Relaxed crystal structures

LuNiSb (F-43m), relaxed in PBE:
{"group": "F-43m", "cell": {"a": 6.274}, "sites": [["Lu", "4a", 0, 0, 0], ["Ni", "4c", 0.25, 0.25, 0.25], ["Sb", "4b", 0.5, 0.5, 0.5]]}

TaCoSb (F-43m), relaxed in PBE:
{"group": "F-43m", "cell": {"a": 5.968}, "sites": [["Ta", "4a", 0, 0, 0], ["Co", "4c", 0.25, 0.25, 0.25], ["Sb", "4b", 0.5, 0.5, 0.5]]}

TaOsGe (F-43m), relaxed in PBE:
{"group": "F-43m", "cell": {"a": 6.041}, "sites": [["Ta", "4a", 0, 0, 0], ["Os", "4c", 0.25, 0.25, 0.25], ["Ge", "4b", 0.5, 0.5, 0.5]]}

WOsGe (F-43m), relaxed in PBE:
{"group": "F-43m", "cell": {"a": 5.946}, "sites": [["W", "4a", 0, 0, 0], ["Os", "4c", 0.25, 0.25, 0.25], ["Ge", "4b", 0.5, 0.5, 0.5]]}

NbCoSb (F-43m), relaxed in PBE:
{"group": "F-43m", "cell": {"a": 5.973}, "sites": [["Nb", "4a", 0, 0, 0], ["Co", "4c", 0.25, 0.25, 0.25], ["Sb", "4b", 0.5, 0.5, 0.5]]}

TaOsAs (F-43m), relaxed in PBE:
{"group": "F-43m", "cell": {"a": 6.025}, "sites": [["Ta", "4a", 0, 0, 0], ["Os", "4c", 0.25, 0.25, 0.25], ["As", "4b", 0.5, 0.5, 0.5]]}

TaRuAs (F-43m), relaxed in PBE:
{"group": "F-43m", "cell": {"a": 5.97}, "sites": [["Ta", "4a", 0, 0, 0], ["Ru", "4c", 0.25, 0.25, 0.25], ["As", "4b", 0.5, 0.5, 0.5]]}

WIrGa (F-43m), relaxed in PBE:
{"group": "F-43m", "cell": {"a": 5.944}, "sites": [["W", "4a", 0, 0, 0], ["Ir", "4c", 0.25, 0.25, 0.25], ["Ga", "4b", 0.5, 0.5, 0.5]]}

TaPtGa (F-43m), relaxed in PBE:
{"group": "F-43m", "cell": {"a": 6.06}, "sites": [["Ta", "4a", 0, 0, 0], ["Pt", "4c", 0.25, 0.25, 0.25], ["Ga", "4b", 0.5, 0.5, 0.5]]}

MoRuGe (F-43m), relaxed in PBE:
{"group": "F-43m", "cell": {"a": 5.884}, "sites": [["Mo", "4a", 0, 0, 0], ["Ru", "4c", 0.25, 0.25, 0.25], ["Ge", "4b", 0.5, 0.5, 0.5]]}

VRuSb (F-43m), relaxed in PBE:
{"group": "F-43m", "cell": {"a": 6.041}, "sites": [["V", "4a", 0, 0, 0], ["Ru", "4c", 0.25, 0.25, 0.25], ["Sb", "4b", 0.5, 0.5, 0.5]]}

MnIrAl (I-4m2), relaxed in PBE:
{"group": "I-4m2", "cell": {"a": 4.076, "c": 6.074}, "sites": [["Mn", "2a", 0, 0, 0], ["Ir", "2c", 0, 0.5, 0.25], ["Al", "2b", 0, 0, 0.5]]}
